Relaxed surfaces of WCaN2 (P-6m2)

Miller indices refer to the conventional cell with roughly a = 3.0 Å, c = 5.8 Å. A slab's termination, or an adsorbate's site, needn't be the most stable one. Unless it was free, the lattice is the bulk crystal's, which may come from another functional.

A (0001) slab (6 Ca, 12 N and 6 W atoms), relaxed in r2SCAN:
24
Lattice="2.9999 0 0 0 5.196 0 0 0 32.2397" pbc="T T F"
Ca 1.5 0.838 7.727
N 0 1.729 9.137
N 1.5 4.342 9.188
W 1.5 2.618 10.36
W 0 5.183 10.406
N 0 1.743 11.628
N 1.5 4.322 11.656
Ca 1.5 0.872 13.23
Ca 0 3.462 13.245
N 0 1.732 14.868
N 1.5 4.333 14.87
W 0 0.002 16.12
W 1.5 2.6 16.12
N 0 1.735 17.37
N 1.5 4.33 17.372
Ca 1.5 0.864 18.994
Ca 0 3.47 19.009
N 0 1.724 20.584
N 1.5 4.341 20.612
W 1.5 2.585 21.834
W 0 0.02 21.88
N 0 1.744 23.051
N 1.5 4.327 23.102
Ca 0 3.436 24.513

A (0001) slab (3 Ca, 6 N and 3 W atoms), relaxed in r2SCAN with the first 4 atoms held:
12
Lattice="2.9999 0 0 -1.4999 2.598 0 0 0 30.6271" pbc="T T F"
Ca 1.5 0.866 13.25
N 0 1.732 14.862
W 0 0 16.12
N 0 1.732 17.377
Ca 1.5 0.866 7.52
N 0 1.732 9.086
W 0 0 10.35
N 0 1.732 11.604
Ca 1.5 0.866 19.035
N 0 1.732 20.602
W 0 0 21.934
N 0 1.732 22.985

A (10-11) slab (7 Ca, 14 N and 7 W atoms), relaxed in r2SCAN with the first 12 atoms held:
28
Lattice="2.9999 0 0 1.4999 6.3005 0 0 0 30.6749" pbc="T T F"
N 3 4.946 12.244
W 3 3.087 13.303
N 1.5 1.584 13.574
Ca 1.5 6.058 13.698
N 1.5 3.875 14.611
W 1.5 2.015 15.67
N 3 0.513 15.94
Ca 3 4.987 16.064
N 3 2.804 16.977
W 3 0.944 18.037
N 3 5.742 18.307
Ca 1.5 3.916 18.431
N 1.5 0.269 7.499
Ca 3 1.927 8.259
N 1.5 3.803 8.685
W 3 5.271 8.711
N 1.5 6.024 9.933
W 1.5 4.126 10.983
N 3 2.674 11.198
Ca 1.5 0.91 11.253
N 1.5 1.729 19.348
W 3 6.184 20.406
N 1.5 4.654 20.656
Ca 3 2.748 20.833
N 3 0.616 21.77
W 1.5 4.963 22.618
N 3 3.584 23.089
Ca 1.5 1.684 23.398

A (10-12) slab (14 Ca, 28 N and 14 W atoms), relaxed in r2SCAN with the first 20 atoms held:
56
Lattice="5.9998 0 0 0 7.7424 0 0 0 28.5023" pbc="T T F"
N 1.5 6.997 11.802
N 4.5 6.997 11.802
W 0 0.768 12.004
W 3 0.768 12.004
Ca 1.5 3.477 13.288
Ca 4.5 3.477 13.288
N 1.5 1.119 13.49
N 4.5 1.119 13.49
N 0 5.254 13.728
N 3 5.254 13.728
W 1.5 6.767 13.93
W 4.5 6.767 13.93
Ca 0 1.734 15.214
Ca 3 1.734 15.214
N 0 7.118 15.416
N 3 7.118 15.416
N 1.5 3.51 15.654
N 4.5 3.51 15.654
W 0 5.024 15.856
W 3 5.024 15.856
Ca 0 1.402 7.319
N 3 5.854 7.628
N 0 6.071 7.715
N 1.463 2.975 7.902
N 4.537 2.975 7.902
W 3 4.218 8.324
W 0 4.392 8.392
Ca 1.552 7.037 9.202
Ca 4.448 7.037 9.202
N 0 1.006 9.799
N 1.499 4.619 9.774
N 4.501 4.619 9.774
N 3 1.009 9.889
W 1.501 2.472 10.124
W 4.499 2.472 10.124
Ca 0 5.286 11.406
Ca 3 5.269 11.4
N 0 2.829 11.584
N 3 2.834 11.595
Ca 1.5 7.646 17.117
Ca 4.5 7.653 17.127
N 1.5 5.353 17.384
N 4.5 5.354 17.396
N 0.004 1.763 17.518
N 2.996 1.763 17.518
W 1.5 3.288 17.765
W 4.5 3.287 17.798
N 0.002 3.536 19.286
N 2.998 3.536 19.286
Ca 3.022 5.862 19.252
Ca 5.979 5.862 19.252
W 0.012 1.374 19.47
W 2.988 1.374 19.47
N 1.5 7.737 19.522
N 4.5 0.031 19.636
Ca 1.5 3.456 21.057

A (10-10) slab (6 Ca, 12 N and 6 W atoms), relaxed in r2SCAN with the first 10 atoms held:
24
Lattice="2.9999 0 0 0 5.7399 0 0 0 29.7419" pbc="T T F"
Ca 1.5 2.87 11.84
W 0 0 12.706
N 1.5 1.257 13.572
N 1.5 4.482 13.572
Ca 0 2.87 14.438
W 1.5 0 15.304
N 0 1.257 16.17
N 0 4.482 16.17
Ca 1.5 2.87 17.036
W 0 0 17.902
W 0 0 7.74
N 1.5 1.236 8.387
N 1.5 4.504 8.387
Ca 0 2.87 9.014
W 1.5 0 10.173
N 0 1.254 10.988
N 0 4.486 10.988
N 1.5 1.239 18.764
N 1.5 4.501 18.764
Ca 0 2.87 19.618
W 1.5 0 20.528
N 0 1.286 21.321
N 0 4.454 21.321
Ca 1.5 2.87 22.289
